Relaxed point defects in TaTeSe3Cu3 (R3m)

Each is one defect in a periodic cell, named by the atoms that it adds and removes. Nearby atoms may have rearranged, and its site needn't be the most stable one. Unless it was free, the lattice is the bulk crystal's, which may come from another functional.

As in place of one Se atom (AsCu36Se35Ta12Te12, charge -1), loosely relaxed in r2SCAN:
96
Lattice="-4.0969 2.3654 13.0301 0 14.1921 0 -12.2907 7.0961 0" pbc="T T T"
Cu -4.106 4.704 1.587
Cu -10.226 8.293 1.595
Cu -6.157 8.286 1.605
Cu -2.034 8.299 1.588
Cu -8.199 11.802 1.591
Cu -10.258 15.389 1.598
Cu -6.139 15.385 1.597
Cu -2.067 15.381 1.601
Cu -12.294 18.91 1.599
Se -2.115 3.514 2.41
Se -8.195 7.162 2.41
Se -10.183 10.609 2.42
Se -6.206 10.613 2.408
Se -1.987 10.615 2.413
Se -12.294 14.266 2.408
Se -4.104 14.257 2.412
Se -10.302 17.714 2.412
Se -6.089 17.703 2.415
Te -12.289 7.099 2.633
Te -4.091 7.088 2.632
Te -8.2 14.185 2.627
Ta -8.192 9.459 3.239
Ta -12.288 16.559 3.236
Ta -4.098 16.553 3.239
Cu -6.162 3.558 4.86
Cu -2.035 3.564 4.854
Cu -8.191 7.071 4.853
Cu -10.248 10.649 4.871
Cu -6.127 10.656 4.851
Cu -2.067 10.655 4.857
Cu -12.297 14.171 4.854
Cu -4.098 14.176 4.861
Cu -10.229 17.75 4.859
Se -10.179 5.878 5.676
Se -6.208 5.879 5.673
Se -1.988 5.879 5.68
Se -12.293 9.529 5.673
Se -4.1 9.532 5.671
Se -10.303 12.979 5.672
Se -6.084 12.975 5.674
Se -2.103 12.983 5.672
Se -8.197 16.616 5.672
Te -4.097 2.368 5.891
Te -8.181 9.451 5.893
Te -12.296 16.554 5.887
Ta -12.29 11.826 6.498
Ta -4.089 11.822 6.495
Ta -8.186 18.915 6.497
Cu -6.144 5.987 8.122
Cu -12.293 9.447 8.121
Cu -4.155 9.418 8.122
Cu -14.358 13.021 8.13
Cu -10.233 13.019 8.118
Cu -6.156 13.024 8.12
Cu -8.206 16.551 8.124
Cu -14.343 20.12 8.122
Cu -10.258 20.108 8.123
Se -4.108 4.789 8.919
Se -14.281 8.249 8.934
Se -10.304 8.244 8.927
As -6.119 8.264 8.914
Se -8.194 11.896 8.925
Se -10.187 15.34 8.932
Se -14.39 15.358 8.915
Se -6.212 15.351 8.928
Se -12.304 18.992 8.927
Te -8.187 4.742 9.146
Te -12.295 11.828 9.15
Te -4.107 11.812 9.145
Ta -4.127 7.112 9.737
Ta -8.194 14.191 9.749
Ta -12.292 21.287 9.751
Cu -6.171 8.295 11.32
Cu -4.094 4.727 11.366
Cu -14.353 8.291 11.379
Cu -10.231 8.291 11.371
Cu -8.197 11.808 11.37
Cu -14.338 15.379 11.361
Cu -10.26 15.381 11.377
Cu -6.138 15.394 11.373
Cu -12.302 18.906 11.373
Se -6.08 3.519 12.188
Se -8.198 7.168 12.176
Se -14.4 10.616 12.183
Se -10.182 10.609 12.189
Se -6.211 10.613 12.177
Se -12.298 14.258 12.179
Se -4.102 14.264 12.183
Se -14.283 17.701 12.185
Se -10.308 17.71 12.182
Te -12.291 7.096 12.405
Te -4.107 7.101 12.413
Te -8.197 14.189 12.403
Ta -4.094 2.37 13.008
Ta -8.186 9.455 13.008
Ta -12.295 16.551 13.004

As in place of one Se atom (AsCu36Se35Ta12Te12, charge +1, atomic moments summing to 1.5 μB), relaxed in r2SCAN:
96
Lattice="-4.0969 2.3654 13.0301 0 14.1921 0 -12.2907 7.0961 0" pbc="T T T"
Cu -2.057 1.19 1.604
Cu -4.083 4.704 1.584
Cu -10.228 8.293 1.596
Cu -6.16 8.29 1.602
Cu -2.027 8.285 1.595
Cu -8.196 11.811 1.595
Cu -10.248 15.384 1.604
Cu -6.117 15.388 1.59
Cu -12.289 18.898 1.593
Se -6.069 3.514 2.409
Se -2.097 3.515 2.41
Se -8.194 7.161 2.402
Se -10.18 10.612 2.41
Se -6.203 10.615 2.403
Se -1.982 10.602 2.413
Se -12.284 14.256 2.407
Se -4.09 14.254 2.403
Se -10.294 17.711 2.404
Te -4.09 7.086 2.627
Te -8.181 14.193 2.629
Te -12.286 21.282 2.632
Ta -4.083 2.357 3.233
Ta -8.191 9.46 3.228
Ta -12.277 16.552 3.231
Cu -8.198 7.082 4.844
Cu -6.143 10.661 4.844
Cu -12.286 14.17 4.848
Cu -4.098 14.163 4.844
Cu -10.22 17.761 4.844
Cu -6.149 3.563 4.857
Cu -2.029 3.561 4.852
Cu -2.062 10.642 4.861
Cu -10.253 10.653 4.855
Se -10.184 5.888 5.662
Se -6.2 5.889 5.658
Se -1.978 5.878 5.663
Se -12.289 9.527 5.661
Se -4.11 9.526 5.656
Se -10.295 12.98 5.659
Se -6.093 12.978 5.66
Se -2.113 12.963 5.671
Se -8.185 16.638 5.662
Te -8.196 9.457 5.888
Te -4.087 16.544 5.884
Te -12.276 16.554 5.885
Ta -8.194 4.744 6.476
Ta -12.279 11.823 6.484
Ta -4.111 11.823 6.478
Cu -10.257 5.927 8.109
Cu -6.1 5.94 8.099
Cu -12.306 9.432 8.104
Cu -4.119 9.4 8.095
Cu -14.329 13.015 8.103
Cu -10.219 13.042 8.101
Cu -6.165 13.017 8.108
Cu -8.169 16.543 8.103
Cu -14.328 20.094 8.115
Se -4.064 4.786 8.925
As -6.081 8.231 8.934
Se -10.311 8.25 8.917
Se -8.2 11.901 8.919
Se -14.376 15.333 8.922
Se -6.188 15.337 8.92
Se -10.164 15.363 8.927
Se -12.282 18.983 8.922
Se -14.291 22.415 8.929
Te -8.172 4.759 9.13
Te -12.274 11.823 9.137
Te -4.121 11.79 9.132
Ta -4.056 7.074 9.762
Ta -8.181 14.196 9.751
Ta -12.289 21.28 9.752
Cu -6.17 8.3 11.344
Cu -4.105 4.701 11.38
Cu -14.352 8.29 11.373
Cu -10.233 8.302 11.361
Cu -8.203 11.814 11.364
Cu -14.311 15.404 11.373
Cu -10.253 15.387 11.373
Cu -6.12 15.386 11.364
Cu -12.28 18.903 11.368
Se -8.192 7.174 12.166
Se -14.4 10.616 12.185
Se -10.187 10.617 12.183
Se -6.208 10.613 12.18
Se -12.289 14.263 12.183
Se -4.093 14.255 12.179
Se -14.266 17.716 12.188
Se -10.289 17.712 12.178
Se -6.086 17.699 12.188
Te -12.287 7.097 12.405
Te -4.074 7.093 12.403
Te -8.188 14.193 12.403
Ta -8.201 9.469 13.005
Ta -4.093 16.549 13.01
Ta -12.276 16.561 13.008

As in place of one Se atom (AsCu36Se35Ta12Te12, atomic moments summing to 0.7 μB), loosely relaxed in r2SCAN:
96
Lattice="-4.0969 2.3654 13.0301 0 14.1921 0 -12.2907 7.0961 0" pbc="T T T"
Cu -4.088 4.709 1.569
Cu -10.233 8.296 1.602
Cu -6.162 8.294 1.604
Cu -2.046 8.301 1.609
Cu -8.202 11.814 1.6
Cu -10.263 15.39 1.602
Cu -6.139 15.391 1.594
Cu -2.068 15.381 1.603
Cu -12.304 18.914 1.61
Se -6.079 3.519 2.398
Se -2.108 3.516 2.407
Se -8.199 7.166 2.411
Se -10.185 10.615 2.416
Se -6.209 10.62 2.413
Se -1.997 10.616 2.429
Se -12.3 14.264 2.409
Se -4.107 14.258 2.41
Se -10.311 17.715 2.414
Te -12.295 7.102 2.643
Te -4.103 7.085 2.63
Te -8.201 14.195 2.63
Ta -4.096 2.364 3.23
Ta -8.196 9.464 3.237
Ta -12.294 16.557 3.241
Cu -2.038 3.564 4.85
Cu -6.171 17.743 4.845
Cu -8.207 7.084 4.853
Cu -2.069 10.648 4.873
Cu -10.258 10.654 4.863
Cu -6.144 10.662 4.856
Cu -12.301 14.174 4.853
Cu -4.113 14.179 4.856
Cu -10.241 17.752 4.858
Se -6.215 5.875 5.644
Se -1.992 5.877 5.667
Se -12.298 9.53 5.67
Se -4.118 9.528 5.683
Se -10.305 12.984 5.663
Se -6.1 12.981 5.67
Se -2.123 12.977 5.671
Se -8.206 16.62 5.671
Se -10.19 20.073 5.67
Te -4.104 2.369 5.883
Te -8.201 9.458 5.896
Te -12.295 16.549 5.896
Ta -12.29 11.829 6.491
Ta -4.114 11.829 6.495
Ta -8.197 18.921 6.476
Cu -10.256 5.931 8.118
Cu -6.097 6.003 8.083
Cu -12.305 9.452 8.116
Cu -4.111 9.456 8.138
Cu -14.367 12.992 8.11
Cu -10.229 13.038 8.107
Cu -6.165 13.034 8.113
Cu -8.197 16.567 8.125
Cu -14.329 20.125 8.112
Se -4.101 4.746 8.916
Se -14.286 8.247 8.936
As -6.105 8.238 8.929
Se -10.313 8.259 8.92
Se -8.199 11.905 8.927
Se -14.418 15.316 8.932
Se -10.182 15.359 8.931
Se -6.209 15.356 8.927
Se -12.293 18.995 8.932
Te -8.165 4.776 9.127
Te -12.289 11.836 9.144
Te -4.107 11.833 9.151
Ta -12.291 7.1 9.757
Ta -4.104 7.051 9.761
Ta -8.194 14.202 9.753
Cu -6.135 8.349 11.336
Cu -4.095 4.687 11.363
Cu -14.355 8.289 11.38
Cu -10.23 8.308 11.364
Cu -8.206 11.83 11.373
Cu -14.347 15.388 11.381
Cu -10.264 15.388 11.375
Cu -6.135 15.392 11.373
Cu -12.302 18.917 11.38
Se -8.179 7.196 12.149
Se -14.399 10.611 12.191
Se -10.187 10.625 12.187
Se -6.207 10.643 12.199
Se -12.302 14.263 12.185
Se -4.103 14.26 12.192
Se -14.287 17.71 12.188
Se -10.31 17.716 12.18
Se -6.087 17.702 12.191
Te -12.286 7.106 12.411
Te -4.105 7.07 12.411
Te -8.2 14.203 12.409
Ta -4.097 2.364 13.018
Ta -8.194 9.477 13.006
Ta -12.295 16.559 13.006
